Relaxed structures from a DFT study of Mo(CH2CHCH2)(CO)2 adsorbed on Mo(111)

They can include metastable forms and reference structures, such as a clean host or a free molecule. Learned potentials proposed many of the starting structures, and made any amorphous part.

A slab (C5H5Mo85O2), relaxed in rev-vdW-DF2 with the first 42 atoms held:
97
Lattice="11.7814 0 0 -5.8907 10.203 0 0 0 27.5" pbc="T T F"
Mo 9.257 0.486 6
Mo 1.683 1.943 6
Mo 5.891 3.401 6
Mo -1.683 4.859 6
Mo 2.525 6.316 6
Mo 6.732 7.774 6
Mo -0.841 9.231 6
Mo 6.732 0.972 6.909
Mo -0.841 2.429 6.909
Mo 3.366 3.887 6.909
Mo 7.574 5.344 6.909
Mo 0 6.802 6.909
Mo 4.208 8.26 6.909
Mo -3.366 9.717 6.909
Mo 0 0 7.818
Mo 4.208 1.458 7.818
Mo 8.415 2.915 7.818
Mo 0.842 4.373 7.818
Mo 5.049 5.83 7.818
Mo -2.525 7.288 7.818
Mo 1.683 8.745 7.818
Mo 9.257 0.486 8.727
Mo 1.683 1.943 8.727
Mo 5.891 3.401 8.727
Mo -1.683 4.859 8.727
Mo 2.525 6.316 8.727
Mo 6.732 7.774 8.727
Mo -0.841 9.231 8.727
Mo 6.732 0.972 9.636
Mo -0.841 2.429 9.636
Mo 3.366 3.887 9.636
Mo 7.574 5.344 9.636
Mo 0 6.802 9.636
Mo 4.208 8.26 9.636
Mo -3.366 9.717 9.636
Mo 0 0 10.545
Mo 4.208 1.458 10.545
Mo 8.415 2.915 10.545
Mo 0.842 4.373 10.545
Mo 5.049 5.83 10.545
Mo -2.525 7.288 10.545
Mo 1.683 8.745 10.545
Mo 9.254 0.478 11.469
Mo 1.678 1.948 11.468
Mo 5.886 3.402 11.471
Mo -1.683 4.865 11.451
Mo 2.53 6.314 11.467
Mo 6.733 7.779 11.482
Mo -0.841 9.218 11.468
Mo -0.855 2.434 12.348
Mo -0.002 6.789 12.344
Mo 6.724 0.959 12.378
Mo 3.37 3.883 12.379
Mo 7.577 5.336 12.376
Mo 4.217 8.257 12.392
Mo -3.37 9.712 12.394
Mo -0.017 0.037 13.318
Mo 4.202 1.444 13.294
Mo 8.399 2.904 13.274
Mo 0.827 4.372 13.335
Mo 5.083 5.834 13.307
Mo -2.53 7.277 13.33
Mo 1.667 8.704 13.316
Mo 9.216 0.468 14.218
Mo 1.68 1.97 14.216
Mo 5.909 3.389 14.248
Mo -1.693 4.842 14.16
Mo 2.55 6.292 14.22
Mo -0.851 9.224 14.243
Mo 6.746 7.794 14.267
Mo 6.706 0.916 15.025
Mo 3.409 3.866 15.012
Mo 4.231 8.281 15.028
Mo -3.4 9.745 15.042
Mo -0.9 2.447 15.064
Mo 7.589 5.337 15.148
Mo 0 6.804 15.158
Mo 4.188 1.444 15.75
Mo 0.008 0.068 15.828
Mo 8.349 2.776 15.847
Mo 4.98 5.848 15.758
Mo -2.518 7.33 15.827
Mo 1.715 8.727 15.787
Mo 0.995 4.397 15.946
Mo -1.679 4.719 16.814
C -0.195 3.112 16.995
O -0.383 1.804 17.14
H 7.058 5.602 17.078
C -0.043 6.33 17.114
C 8.139 5.901 17.439
H 7.43 3.305 17.665
H -3.733 6.938 17.835
C 8.483 3.539 18.038
O -0.166 6.112 18.31
C 8.633 4.926 18.404
H 8.809 2.781 18.759
H -2.758 5.243 19.374

A slab (C5H5Mo85O2), relaxed in rev-vdW-DF2 with the first 42 atoms held:
97
Lattice="11.7814 0 0 -5.8907 10.203 0 0 0 27.5" pbc="T T F"
Mo 9.257 0.486 6
Mo 1.683 1.943 6
Mo 5.891 3.401 6
Mo -1.683 4.859 6
Mo 2.525 6.316 6
Mo 6.732 7.774 6
Mo -0.841 9.231 6
Mo 6.732 0.972 6.909
Mo -0.841 2.429 6.909
Mo 3.366 3.887 6.909
Mo 7.574 5.344 6.909
Mo 0 6.802 6.909
Mo 4.208 8.26 6.909
Mo -3.366 9.717 6.909
Mo 0 0 7.818
Mo 4.208 1.458 7.818
Mo 8.415 2.915 7.818
Mo 0.842 4.373 7.818
Mo 5.049 5.83 7.818
Mo -2.525 7.288 7.818
Mo 1.683 8.745 7.818
Mo 9.257 0.486 8.727
Mo 1.683 1.943 8.727
Mo 5.891 3.401 8.727
Mo -1.683 4.859 8.727
Mo 2.525 6.316 8.727
Mo 6.732 7.774 8.727
Mo -0.841 9.231 8.727
Mo 6.732 0.972 9.636
Mo -0.841 2.429 9.636
Mo 3.366 3.887 9.636
Mo 7.574 5.344 9.636
Mo 0 6.802 9.636
Mo 4.208 8.26 9.636
Mo -3.366 9.717 9.636
Mo 0 0 10.545
Mo 4.208 1.458 10.545
Mo 8.415 2.915 10.545
Mo 0.842 4.373 10.545
Mo 5.049 5.83 10.545
Mo -2.525 7.288 10.545
Mo 1.683 8.745 10.545
Mo 9.254 0.497 11.469
Mo 1.686 1.939 11.467
Mo 5.89 3.392 11.474
Mo -1.688 4.861 11.47
Mo 2.522 6.314 11.465
Mo 6.737 7.773 11.453
Mo -0.842 9.23 11.47
Mo 6.726 0.975 12.4
Mo -0.853 2.428 12.393
Mo 3.363 3.877 12.398
Mo 7.567 5.352 12.355
Mo 0.004 6.795 12.373
Mo 4.212 8.254 12.393
Mo -3.377 9.703 12.354
Mo 0.001 0.017 13.282
Mo 4.178 1.423 13.323
Mo 8.393 2.942 13.315
Mo 0.844 4.359 13.3
Mo 5.048 5.806 13.276
Mo -2.528 7.287 13.346
Mo 1.705 8.759 13.289
Mo 1.647 1.949 14.23
Mo 5.835 3.396 14.236
Mo -1.688 4.871 14.213
Mo 2.535 6.305 14.239
Mo 6.731 7.766 14.158
Mo -0.85 9.201 14.208
Mo 9.259 0.511 14.262
Mo 6.708 0.992 15.03
Mo -0.88 2.443 15.046
Mo 0.052 6.795 15
Mo 4.222 8.254 15.03
Mo 3.356 3.849 15.053
Mo 7.533 5.355 15.063
Mo -3.405 9.706 15.07
Mo 1.682 8.763 15.732
Mo 4.212 1.399 15.825
Mo 8.409 2.947 15.82
Mo 0.81 4.376 15.751
Mo 4.942 5.863 15.858
Mo 5.769 10.188 15.856
Mo -2.271 7.229 16.069
Mo 6.989 7.717 16.813
C 8.22 5.916 16.997
C -2.989 8.924 17.001
O 3.189 0.001 17.161
O 7.996 4.627 17.163
H 4.141 6.896 17.671
H 4.636 9.51 17.684
C 5.211 6.755 18.01
C 5.682 9.247 18.017
H 5.344 5.828 18.586
C 5.811 7.93 18.618
H -5.634 10.057 18.597
H 6.369 7.821 19.552

A slab (C5H5Mo85O2), relaxed in rev-vdW-DF2 with the first 42 atoms held:
97
Lattice="11.7814 0 0 -5.8907 10.203 0 0 0 27.5" pbc="T T F"
Mo 9.257 0.486 6
Mo 1.683 1.943 6
Mo 5.891 3.401 6
Mo -1.683 4.859 6
Mo 2.525 6.316 6
Mo 6.732 7.774 6
Mo -0.841 9.231 6
Mo 6.732 0.972 6.909
Mo -0.841 2.429 6.909
Mo 3.366 3.887 6.909
Mo 7.574 5.344 6.909
Mo 0 6.802 6.909
Mo 4.208 8.26 6.909
Mo -3.366 9.717 6.909
Mo 0 0 7.818
Mo 4.208 1.458 7.818
Mo 8.415 2.915 7.818
Mo 0.842 4.373 7.818
Mo 5.049 5.83 7.818
Mo -2.525 7.288 7.818
Mo 1.683 8.745 7.818
Mo 9.257 0.486 8.727
Mo 1.683 1.943 8.727
Mo 5.891 3.401 8.727
Mo -1.683 4.859 8.727
Mo 2.525 6.316 8.727
Mo 6.732 7.774 8.727
Mo -0.841 9.231 8.727
Mo 6.732 0.972 9.636
Mo -0.841 2.429 9.636
Mo 3.366 3.887 9.636
Mo 7.574 5.344 9.636
Mo 0 6.802 9.636
Mo 4.208 8.26 9.636
Mo -3.366 9.717 9.636
Mo 0 0 10.545
Mo 4.208 1.458 10.545
Mo 8.415 2.915 10.545
Mo 0.842 4.373 10.545
Mo 5.049 5.83 10.545
Mo -2.525 7.288 10.545
Mo 1.683 8.745 10.545
Mo 9.253 0.489 11.472
Mo 1.68 1.946 11.451
Mo 5.898 3.399 11.467
Mo -1.687 4.863 11.48
Mo 2.523 6.308 11.465
Mo 6.73 7.767 11.47
Mo -0.846 9.235 11.469
Mo 3.358 3.873 12.346
Mo 6.736 0.969 12.378
Mo -0.839 2.418 12.382
Mo 7.576 5.341 12.397
Mo -0.01 6.801 12.391
Mo 4.203 8.253 12.383
Mo -3.377 9.723 12.351
Mo 4.204 1.455 13.336
Mo 8.452 2.922 13.317
Mo 0.832 4.365 13.307
Mo 5.03 5.792 13.313
Mo -2.544 7.317 13.317
Mo 1.681 8.742 13.301
Mo 5.877 10.191 13.286
Mo 1.683 1.92 14.161
Mo 5.899 3.373 14.206
Mo 2.512 6.337 14.202
Mo 6.685 7.757 14.218
Mo -0.845 9.25 14.217
Mo 9.285 0.484 14.256
Mo -1.673 4.872 14.268
Mo 6.767 0.967 15.014
Mo 3.35 3.877 15.04
Mo 7.559 5.366 15.037
Mo -0.027 6.824 15.037
Mo 4.192 8.2 15.041
Mo -3.416 9.729 15.061
Mo -0.802 2.431 15.168
Mo 8.347 2.931 15.764
Mo 0.842 4.426 15.798
Mo 5.042 5.762 15.825
Mo -2.53 7.328 15.816
Mo 1.643 8.744 15.75
Mo 5.814 10.071 15.858
Mo 4.392 1.44 16.071
Mo 1.806 1.842 16.811
C 3.157 0.116 17.001
C 3.558 3.121 17.018
H -1.257 2.712 17.131
O 3.908 4.392 17.159
O -2.964 9.029 17.162
C -0.171 3.03 17.459
H 10.873 0.497 17.69
H -0.28 4.066 17.854
C 0.172 0.682 18.018
C 0.362 2.064 18.418
H -5.394 10.101 18.713
H 0.686 2.362 19.418

A slab (C5H5Mo85O2), relaxed in rev-vdW-DF2 with the first 42 atoms held:
97
Lattice="11.7814 0 0 -5.8907 10.203 0 0 0 27.5" pbc="T T F"
Mo 9.257 0.486 6
Mo 1.683 1.943 6
Mo 5.891 3.401 6
Mo -1.683 4.859 6
Mo 2.525 6.316 6
Mo 6.732 7.774 6
Mo -0.841 9.231 6
Mo 6.732 0.972 6.909
Mo -0.841 2.429 6.909
Mo 3.366 3.887 6.909
Mo 7.574 5.344 6.909
Mo 0 6.802 6.909
Mo 4.208 8.26 6.909
Mo -3.366 9.717 6.909
Mo 0 0 7.818
Mo 4.208 1.458 7.818
Mo 8.415 2.915 7.818
Mo 0.842 4.373 7.818
Mo 5.049 5.83 7.818
Mo -2.525 7.288 7.818
Mo 1.683 8.745 7.818
Mo 9.257 0.486 8.727
Mo 1.683 1.943 8.727
Mo 5.891 3.401 8.727
Mo -1.683 4.859 8.727
Mo 2.525 6.316 8.727
Mo 6.732 7.774 8.727
Mo -0.841 9.231 8.727
Mo 6.732 0.972 9.636
Mo -0.841 2.429 9.636
Mo 3.366 3.887 9.636
Mo 7.574 5.344 9.636
Mo 0 6.802 9.636
Mo 4.208 8.26 9.636
Mo -3.366 9.717 9.636
Mo 0 0 10.545
Mo 4.208 1.458 10.545
Mo 8.415 2.915 10.545
Mo 0.842 4.373 10.545
Mo 5.049 5.83 10.545
Mo -2.525 7.288 10.545
Mo 1.683 8.745 10.545
Mo 9.258 0.485 11.459
Mo 1.684 1.942 11.465
Mo 5.89 3.407 11.48
Mo -1.688 4.865 11.462
Mo 2.534 6.31 11.468
Mo 6.726 7.756 11.478
Mo -0.849 9.238 11.46
Mo 6.727 0.984 12.337
Mo -0.837 2.424 12.367
Mo 3.369 3.883 12.384
Mo 7.556 5.32 12.374
Mo 0.006 6.819 12.378
Mo 4.205 8.241 12.398
Mo -3.373 9.708 12.381
Mo 4.225 1.47 13.295
Mo 8.404 2.927 13.271
Mo 0.819 4.394 13.277
Mo -2.537 7.265 13.303
Mo 1.684 8.752 13.252
Mo 5.876 10.165 13.297
Mo 5.066 5.8 13.353
Mo 9.25 0.494 14.193
Mo 1.64 1.91 14.238
Mo -1.7 4.865 14.188
Mo 6.719 7.742 14.25
Mo -0.84 9.246 14.203
Mo 5.923 3.413 14.34
Mo 2.538 6.369 14.252
Mo 6.783 0.922 15.019
Mo -0.819 2.411 14.983
Mo 3.19 3.907 15.02
Mo 0.022 6.859 15.02
Mo -3.377 9.683 15.011
Mo 4.177 8.26 15.062
Mo 7.661 5.371 15.181
Mo 0.774 4.394 15.749
Mo 5.864 10.171 15.747
Mo 4.135 1.469 15.779
Mo -2.486 7.385 15.788
Mo 8.561 2.922 15.926
Mo 5.073 5.79 15.87
Mo 1.626 8.76 15.917
C 4.697 3.535 16.416
Mo 6.379 2.495 17.143
C 6.832 0.555 17.246
C 8.004 5.938 17.35
O 5.182 4.237 17.493
C 8.807 4.726 17.549
H -1.89 4.88 17.521
H -3.221 6.859 17.705
O 1.247 9.654 17.783
H 7.049 5.975 17.895
C 8.362 3.477 18.108
H 9.13 2.858 18.587
H 7.439 3.537 18.745

A slab (C5H5Mo85O2), relaxed in rev-vdW-DF2 with the first 42 atoms held:
97
Lattice="11.7814 0 0 -5.8907 10.203 0 0 0 27.5" pbc="T T F"
Mo 9.257 0.486 6
Mo 1.683 1.943 6
Mo 5.891 3.401 6
Mo -1.683 4.859 6
Mo 2.525 6.316 6
Mo 6.732 7.774 6
Mo -0.841 9.231 6
Mo 6.732 0.972 6.909
Mo -0.841 2.429 6.909
Mo 3.366 3.887 6.909
Mo 7.574 5.344 6.909
Mo 0 6.802 6.909
Mo 4.208 8.26 6.909
Mo -3.366 9.717 6.909
Mo 0 0 7.818
Mo 4.208 1.458 7.818
Mo 8.415 2.915 7.818
Mo 0.842 4.373 7.818
Mo 5.049 5.83 7.818
Mo -2.525 7.288 7.818
Mo 1.683 8.745 7.818
Mo 9.257 0.486 8.727
Mo 1.683 1.943 8.727
Mo 5.891 3.401 8.727
Mo -1.683 4.859 8.727
Mo 2.525 6.316 8.727
Mo 6.732 7.774 8.727
Mo -0.841 9.231 8.727
Mo 6.732 0.972 9.636
Mo -0.841 2.429 9.636
Mo 3.366 3.887 9.636
Mo 7.574 5.344 9.636
Mo 0 6.802 9.636
Mo 4.208 8.26 9.636
Mo -3.366 9.717 9.636
Mo 0 0 10.545
Mo 4.208 1.458 10.545
Mo 8.415 2.915 10.545
Mo 0.842 4.373 10.545
Mo 5.049 5.83 10.545
Mo -2.525 7.288 10.545
Mo 1.683 8.745 10.545
Mo 9.255 0.481 11.461
Mo 1.687 1.942 11.478
Mo 5.88 3.396 11.465
Mo -1.673 4.858 11.462
Mo 2.524 6.316 11.47
Mo 6.739 7.775 11.455
Mo -0.848 9.242 11.477
Mo -0.83 2.418 12.331
Mo 6.723 0.971 12.409
Mo 3.36 3.878 12.381
Mo 7.584 5.32 12.367
Mo -0.004 6.808 12.399
Mo 4.2 8.254 12.37
Mo -3.361 9.732 12.38
Mo 0.005 0.003 13.273
Mo 4.184 1.459 13.329
Mo 8.418 2.9 13.253
Mo 0.836 4.346 13.305
Mo 5.067 5.832 13.275
Mo -2.531 7.297 13.297
Mo 1.658 8.764 13.308
Mo 6.729 7.767 14.137
Mo 9.264 0.478 14.199
Mo -1.675 4.853 14.197
Mo 2.503 6.354 14.237
Mo 1.658 1.907 14.315
Mo 5.923 3.356 14.256
Mo -0.857 9.249 14.286
Mo -0.909 2.39 15.001
Mo 3.448 4.005 15.022
Mo 7.59 5.287 15.004
Mo -0.029 6.81 15.034
Mo 4.192 8.239 14.999
Mo 6.74 0.988 15.072
Mo -3.377 9.64 15.12
Mo 5.085 5.869 15.747
Mo 0.889 4.407 15.797
Mo -2.577 7.2 15.775
Mo 1.672 8.763 15.756
Mo 4.139 1.453 15.861
Mo 8.434 2.942 15.914
Mo 6.002 9.847 16.07
C 2.379 2.865 16.428
Mo 0.598 1.918 17.058
C -1.276 2.62 17.183
C -3.991 8.766 17.304
H -3.709 7.674 17.432
O 2.741 2.039 17.468
O 9.422 2.92 17.766
H -3.26 9.404 17.833
C 6.423 8.855 17.892
H 5.94 7.946 18.256
C -5.763 10.189 18.374
H 10.933 0.021 18.871
H 0.91 0.473 18.997
